Relaxed structures: Li4SrSe2Br2

In Li4SrSe2Br2, one Se atom in 8 was replaced by Cl, Sb or Te. All runs used one cell of 36 atoms, in which the atoms and the lattice relaxed.

Li4SrSe2Br2 (P4/mmm), relaxed in PBEsol (GPAW):
{"group": "P4/mmm", "cell": {"a": 4.509, "c": 11.161}, "sites": [["Br", "1a", 0, 0, 0], ["Br", "1b", 0, 0, 0.5], ["Li", "4i", 0, 0.5, 0.1526], ["Se", "2h", 0.5, 0.5, 0.2347], ["Sr", "1d", 0.5, 0.5, 0.5]]}

Cl substituting for Se in Li4SrSe2Br2 (P4/mmm), 1 in 8, relaxed in PBEsol (GPAW):
36
Lattice="6.3558 -0.004 6.3558 -6.3557 -0.0069 6.3557 -0.0026 -11.2324 -6.3462" pbc="T T T"
Se 0.007 -8.523 -3.185
Br -3.187 -11.067 -3.061
Li -1.553 -9.546 -1.631
Li 1.6 -9.511 -1.625
Br -6.236 -11.075 0.014
Br -0.142 -11.07 -0.029
Cl -3.182 -8.632 -0.009
Se 3.173 -8.625 -0.01
Sr 3.182 -5.667 -0.014
Br -0.045 -5.612 -0.011
Li -1.194 -1.84 1.212
Li -4.802 -9.568 1.611
Li -1.557 -9.543 1.615
Li 1.562 -9.507 1.57
Li 4.755 -9.486 1.609
Li 1.926 -1.864 1.91
Br -3.144 -11.077 3.033
Br -3.179 -5.615 3.117
Se 0.006 -8.528 3.173
Sr 0.001 -5.562 3.164
Br 3.18 -5.613 3.214
Se -0.006 -2.573 3.183
Li 4.374 -1.859 4.371
Li -1.913 -1.818 4.476
Li 1.557 -9.574 4.722
Li -1.56 -9.497 4.77
Li -5.095 -1.883 5.119
Li 1.158 -1.918 5.195
Br 0.053 -5.615 6.341
Sr 3.182 -5.522 6.343
Se -3.174 -2.687 6.358
Se 3.182 -2.558 6.362
Li -1.306 -1.806 7.637
Li 2 -1.902 8.374
Sr 0 -5.567 9.519
Se -0.007 -2.579 9.531

Sb substituting for Se in Li4SrSe2Br2 (P4/mmm), 1 in 8, spin-polarized, relaxed in PBEsol (GPAW):
36
Lattice="6.3219 -0.0225 6.2478 -6.3323 0.0218 6.2582 0.0451 -11.4304 -6.2524" pbc="T T T"
Se 0.03 -8.775 -2.824
Li -1.518 -10.073 -1.37
Se 3.431 -8.642 -0.292
Br -0.291 -5.772 0.099
Sr 2.845 -5.758 0.16
Br -0.014 -0.072 0.187
Li 1.057 -9.192 0.303
Sb -3.233 -8.672 0.33
Li 4.714 -9.649 1.631
Li 1.654 -2.016 1.668
Li -1.504 -1.75 1.7
Li -1.543 -10.232 1.791
Li -4.916 -10.231 1.958
Se 0.198 -8.76 2.758
Br 3.162 -0.354 3.117
Sr -0.378 -5.862 3.239
Sr 6.032 -5.798 3.243
Se 0.044 -2.939 3.22
Br -2.972 -0.062 3.214
Br 2.91 -5.921 3.266
Br -3.473 -5.663 3.275
Li -3.745 -8.302 3.54
Li 2.397 -8.568 3.865
Li -1.576 -1.889 4.714
Li 4.747 -1.782 4.758
Li 1.546 -1.724 4.771
Li -4.73 -1.592 4.795
Li -0.789 -9.425 4.929
Se -3.193 -2.848 6.239
Br -0.122 -0.256 6.341
Br -0.266 -5.708 6.372
Sr 2.798 -5.469 6.378
Se 3.148 -2.609 6.389
Li -1.577 -2.017 7.869
Li 1.579 -1.61 7.977
Se 0.051 -2.81 9.516

Te substituting for Se in Li4SrSe2Br2 (P4/mmm), 1 in 8, relaxed in PBEsol (GPAW):
36
Lattice="6.3971 0.0004 6.3976 -6.3973 0.0006 6.3978 0.0003 -11.332 -6.3985" pbc="T T T"
Se -0.008 -8.686 -3.191
Li 1.949 -9.406 -1.933
Li -1.353 -9.759 -1.459
Te -3.203 -8.593 0.013
Se 3.191 -8.611 0.004
Br 0.002 -5.635 -0.026
Li 1.249 -9.399 1.243
Li -5.06 -9.761 1.477
Li -1.489 -1.683 1.54
Li 1.714 -1.839 1.724
Li -1.737 -9.756 1.868
Li 4.419 -9.383 1.958
Se 0 -8.686 3.207
Sr -0.016 -5.704 3.16
Br -3.212 -5.63 3.182
Br 3.193 -5.642 3.156
Se 0 -2.727 3.205
Br -3.129 -0.081 3.232
Br 3.119 -0.083 3.181
Li 1.726 -9.764 4.557
Li -1.711 -1.834 4.688
Li 4.731 -1.679 4.697
Li -4.917 -1.836 4.916
Li 1.49 -1.686 4.872
Li -1.255 -9.386 5.172
Br -6.373 -0.081 6.327
Sr -3.211 -5.63 6.361
Br -0.024 -5.638 6.364
Sr 3.186 -5.443 6.352
Se -3.199 -2.693 6.402
Se 3.199 -2.527 6.406
Br -0.026 -0.082 6.473
Li -1.483 -1.834 7.888
Li 1.665 -1.687 8.115
Sr -0.007 -5.703 9.559
Se -0.005 -2.725 9.603
